Relaxed structures: Ni6InSn

In Ni6InSn, one Ni atom in 24 (next to 2 In, 8 Ni and 2 Sn) was replaced by Fe or Co. All runs used one cell of 32 atoms, in which the atoms and the lattice relaxed.

Ni6InSn (P4/mmm), spin-polarized, relaxed in r2SCAN (doubtful):
{"group": "P4/mmm", "cell": {"a": 3.695, "c": 7.383}, "sites": [["In", "1c", 0.5, 0.5, 0], ["Ni", "1a", 0, 0, 0], ["Ni", "1b", 0, 0, 0.5], ["Ni", "4i", 0, 0.5, 0.2517], ["Sn", "1d", 0.5, 0.5, 0.5]]}

Fe substituting for Ni (next to 2 In, 8 Ni and 2 Sn) in Ni6InSn (P4/mmm), 1 in 24, spin-polarized, relaxed in PBEsol:
32
Lattice="0 7.319 0 -7.394 0 0 -3.697 -3.6595 7.3994" pbc="T T T"
Ni -7.394 0.048 0.004
Ni -7.394 3.611 0.004
Ni -3.697 3.687 0.008
In -5.565 5.489 0.018
In -1.829 5.489 0.018
Ni -3.697 7.292 0.008
Fe -7.394 1.83 1.837
Ni -5.551 0.041 1.864
Ni -1.843 0.041 1.864
Ni -3.697 1.83 1.866
Ni -5.551 3.618 1.864
Ni -1.843 3.618 1.864
Ni -7.394 5.489 1.871
Ni -3.697 5.489 1.862
Ni -7.394 0.044 3.696
Ni -3.697 -0.021 3.693
Sn -5.501 1.83 3.746
Sn -1.893 1.83 3.746
Ni -7.394 3.616 3.696
Ni -3.697 3.68 3.693
Sn -9.233 5.489 3.683
Sn -5.555 5.489 3.683
Ni -7.394 -1.83 5.5
Ni -3.697 -1.83 5.532
Ni -9.241 -0.001 5.536
Ni -5.547 -0.001 5.536
Ni -9.241 3.66 5.536
Ni -5.547 3.66 5.536
Ni -7.394 1.83 5.553
Ni -3.697 1.83 5.561
In -9.187 -1.83 7.356
In -5.601 -1.83 7.356

Fe substituting for Ni (next to 2 In, 8 Ni and 2 Sn) in Ni6InSn (P4/mmm), 1 in 24, spin-polarized, relaxed in r2SCAN:
32
Lattice="0 7.3437 0 -7.4317 0 0 -3.7158 -3.6719 7.4278" pbc="T T T"
Ni 0 0.055 0.001
Ni 0 3.616 0.001
Ni -3.716 3.704 0.009
In -5.598 5.508 0.023
In -1.834 5.508 0.023
Ni -3.716 7.312 0.009
Fe -7.432 1.836 1.839
Ni -5.575 0.049 1.872
Ni -1.856 0.049 1.872
Ni -3.716 1.836 1.873
Ni -5.575 3.623 1.872
Ni -1.856 3.623 1.872
Ni -7.432 5.508 1.881
Ni -3.716 5.508 1.868
Ni -3.716 -0.024 3.707
Ni -7.432 0.052 3.712
Ni -7.432 3.62 3.712
Ni -3.716 3.696 3.707
Sn -9.277 5.508 3.693
Sn -5.586 5.508 3.693
Sn -5.52 1.836 3.771
Sn -1.912 1.836 3.771
Ni -7.432 -1.836 5.513
Ni -3.716 -1.836 5.55
Ni -9.288 0 5.557
Ni -5.575 0 5.557
Ni -7.432 1.836 5.581
Ni -3.716 1.836 5.587
Ni -9.288 3.672 5.557
Ni -5.575 3.672 5.557
In -9.223 -1.836 7.374
In -5.64 -1.836 7.374

Co substituting for Ni (next to 2 In, 8 Ni and 2 Sn) in Ni6InSn (P4/mmm), 1 in 24, spin-polarized, relaxed in PBEsol:
32
Lattice="0 7.3614 0 -7.3617 0 0 -3.6808 -3.6807 7.3615" pbc="T T T"
Ni -7.362 0.017 0.007
Ni -7.362 3.663 0.007
Ni -3.681 3.69 0.004
In -5.53 5.521 0.004
In -1.832 5.521 0.004
Ni -3.681 7.352 0.004
Ni -5.524 0.013 1.853
Ni -1.837 0.013 1.853
Co -7.362 1.84 1.851
Ni -3.681 1.84 1.854
Ni -5.524 3.668 1.853
Ni -1.837 3.668 1.853
Ni -7.362 5.521 1.857
Ni -3.681 5.521 1.852
Ni -7.362 0.011 3.679
Ni -3.681 -0.005 3.677
Sn -5.513 1.84 3.691
Sn -1.848 1.84 3.691
Ni -7.362 3.67 3.679
Ni -3.681 3.686 3.677
Sn -5.523 5.521 3.675
Sn -1.839 5.521 3.675
Ni -7.362 -1.84 5.498
Ni -3.681 -1.84 5.508
Ni -9.202 0 5.508
Ni -5.521 0 5.508
Ni -7.362 1.84 5.513
Ni -3.681 1.84 5.509
Ni -9.202 3.681 5.508
Ni -5.521 3.681 5.508
In -9.187 -1.84 7.351
In -5.536 -1.84 7.351

Co substituting for Ni (next to 2 In, 8 Ni and 2 Sn) in Ni6InSn (P4/mmm), 1 in 24, spin-polarized, relaxed in r2SCAN (doubtful):
32
Lattice="0 7.362 0 -7.4134 0 0 -3.7067 -3.681 7.4064" pbc="T T T"
Ni 0 0.025 0.001
Ni -3.707 3.697 0.001
Ni 0 3.656 0.001
In -5.571 5.521 0.011
In -1.843 5.521 0.011
Ni -3.707 7.346 0.001
Co -7.413 1.84 1.849
Ni -5.559 0.022 1.865
Ni -1.854 0.022 1.865
Ni -3.707 1.84 1.865
Ni -5.559 3.659 1.865
Ni -1.854 3.659 1.865
Ni -7.413 5.521 1.869
Ni -3.707 5.521 1.863
Ni -7.413 0.026 3.703
Ni -3.707 -0.015 3.702
Sn -5.53 1.84 3.732
Sn -1.883 1.84 3.732
Ni -7.413 3.655 3.703
Ni -3.707 3.696 3.702
Sn -9.26 5.521 3.692
Sn -5.567 5.521 3.692
Ni -7.413 -1.84 5.518
Ni -3.707 -1.84 5.539
Ni -9.267 -0.001 5.542
Ni -5.559 -0.001 5.542
Ni -9.267 3.682 5.542
Ni -5.559 3.682 5.542
Ni -7.413 1.84 5.551
Ni -3.707 1.84 5.56
In -9.234 -1.84 7.381
In -5.593 -1.84 7.381
